Relaxed structures from a DFT study of interstitial H in amorphous In-Ga oxide (In:Ga = 3:1)

They can include metastable forms and reference structures, such as a clean host or a free molecule. Learned potentials proposed many of the starting structures, and made any amorphous part.

A periodic cell (Ga18HIn54O108, charge -1), relaxed in HSE06:
181
Lattice="13.2629 0 0 0 13.2629 0 0 0 13.2629" pbc="T T T"
Ga 2.176 3.341 0.076
O 4.413 10.047 0.1
O 1.485 1.341 0.183
O 5.16 7.507 0.43
O 10.739 8.658 0.385
O 9.023 0.908 0.568
Ga 7.298 1.453 0.568
H 12.003 7.638 0.828
O 4.068 12.693 0.806
In 12.001 4.94 0.864
O 12.825 7.107 0.965
O 7.749 9.056 0.976
O 12.329 11.697 0.984
O 0.804 4.139 1.112
In 7.404 4.76 1.139
In 2.67 10.873 1.14
O 9.513 11.274 1.089
O 1.157 9.413 1.226
In 10.254 2.372 1.362
In 9.152 7.511 1.441
In 4.04 6.075 1.492
In 5.664 9.2 1.629
O 6.378 11.384 1.646
O 3.107 2.71 1.654
O 2.116 6.772 1.684
O 5.527 4.723 1.886
In 11.209 10.16 1.941
O 10.551 6.05 1.956
O 6.478 1.376 2.238
In 1.784 1.245 2.347
O 8.592 3.494 2.305
O 11.609 3.515 2.348
O 1.552 12.293 2.263
In 8.167 10.669 2.63
In 5.267 12.916 2.619
In 4.718 3.075 2.82
O 7.928 6.317 2.802
In 0.573 7.877 2.77
In 1.366 4.752 2.96
O 9.682 9.14 3.032
O 3.61 10.366 3.037
Ga 13.037 12.319 2.956
O 13.122 0.889 3.09
O 4.655 7.647 3.091
O 11.308 11.807 3.345
O 10.079 1.432 3.386
O 3.535 0.552 3.465
O 3.386 4.807 3.545
In 9.677 5.075 3.538
O 12.447 9.233 3.581
O 6.694 9.337 3.564
In 7.936 2.173 3.88
O 0.148 6.138 3.898
In 6.546 7.175 4.022
In 12.134 2.43 4.147
O 0.963 3.11 4.146
Ga 3.513 8.762 4.075
In 2.687 11.992 4.115
O 8.488 12.077 4.088
Ga 10.076 12.964 4.078
O 1.704 8.626 4.391
O 5.781 2.62 4.497
O 5.653 12.037 4.475
O 0.608 11.654 4.632
In 10.763 8.808 4.808
O 11.074 4.172 4.919
O 8.375 3.983 4.982
O 10.117 6.755 5.048
Ga 5.978 10.292 4.998
O 5.755 5.485 5.092
Ga 3.918 5.312 5.215
Ga 0.333 9.892 5.199
O 4.491 9.346 5.535
O 8.256 1.115 5.615
In 12.196 5.843 5.643
O 10.882 0.095 5.705
O 3.424 6.956 5.856
O 6.964 7.704 5.993
In 7.074 12.729 5.961
O 2.686 1.487 6.101
Ga 6.957 4.517 6.06
O 11.952 10.363 6.062
O 2.974 11.853 6.1
In 4.711 2.01 6.154
In 1.378 3.147 6.197
O 12.55 7.836 6.243
O 12.616 2.402 6.325
O 3.566 3.966 6.437
In 1.442 7.429 6.493
O 9.551 9.208 6.47
O 6.996 10.665 6.461
In 9.877 3.986 6.644
O 0.896 5.276 6.642
In 8.855 7.172 6.722
O 1.366 9.518 6.798
In 12.28 12.29 6.813
O 5.475 0.338 7.012
Ga 9.639 0.635 7.031
In 5.109 7.776 6.955
Ga 2.396 0.027 7.07
O 6.223 3.301 7.259
O 8.202 5.217 7.288
O 11.194 5.345 7.488
Ga 8.577 10.51 7.515
O 8.605 12.436 7.49
In 3.036 10.41 7.579
O 0.638 0.095 7.711
O 9.382 2.356 7.787
In 11.521 9.307 7.887
O 5.264 6.101 8.161
O 11.162 0.258 8.293
In 12.547 1.925 8.33
O 4.661 9.365 8.257
O 1.132 3.121 8.393
In 4.505 4.127 8.368
O 1.768 6.991 8.537
O 9.956 7.509 8.499
Ga 1.198 5.137 8.552
O 3.072 12.424 8.598
O 7.526 9.155 8.746
O 12.572 11.124 8.665
O 4.013 2.067 8.783
O 9.958 10.453 8.83
In 7.632 2.985 8.86
In 4.96 0.133 9.027
Ga 11.442 6.331 9.062
O 6.357 11.829 9.325
O 12.318 8.068 9.424
Ga 6.021 10.035 9.354
O 12.929 5.243 9.536
In 0.977 12.18 9.536
O 1.963 10.212 9.596
O 2.85 4.674 9.69
Ga 8.705 8.123 9.708
O 6.679 1.338 9.855
In 10.95 11.999 9.893
O 5.973 4.014 10.026
In 6.093 6.096 10.025
In 2.414 2.525 10.057
In 1.131 8.243 10.051
O 12.097 2.257 10.334
O 7.985 6.523 10.311
O 8.916 3.515 10.398
O 1.685 0.646 10.626
In 7.613 12.897 10.698
O 10.893 6.263 10.92
O 5.249 9.496 10.938
O 9.608 0.163 10.955
O 4.497 6.65 11.118
In 3.335 10.564 11.149
O 12.787 12.532 11.069
O 9.368 8.729 11.245
O 4.36 12.391 11.196
In 10.255 2.191 11.332
Ga 2.986 5.601 11.33
In 5.76 2.466 11.499
O 1.318 6.454 11.493
In 12.951 4.878 11.557
In 9.198 5.215 11.611
In 11.322 8.27 11.554
O 1.179 3.306 11.657
O 3.761 2.204 11.804
O 2.742 8.614 11.786
O 13.239 9.01 11.808
In 0.031 1.317 11.869
O 10.804 11.024 11.878
O 7.453 11.246 11.922
Ga 4.565 8.239 12.135
In 3.02 0.291 12.408
O 6.465 0.532 12.457
In 13.129 10.99 12.499
O 1.928 11.528 12.459
In 8.91 10.05 12.726
O 10.18 3.699 12.849
In 5.685 11.791 12.902
O 11.502 1.245 12.973
O 3.291 4.857 12.975
O 6.963 3.122 13.066
O 8.314 6.129 13.219
In 1.34 7.793 13.179
In 10.482 12.71 13.17
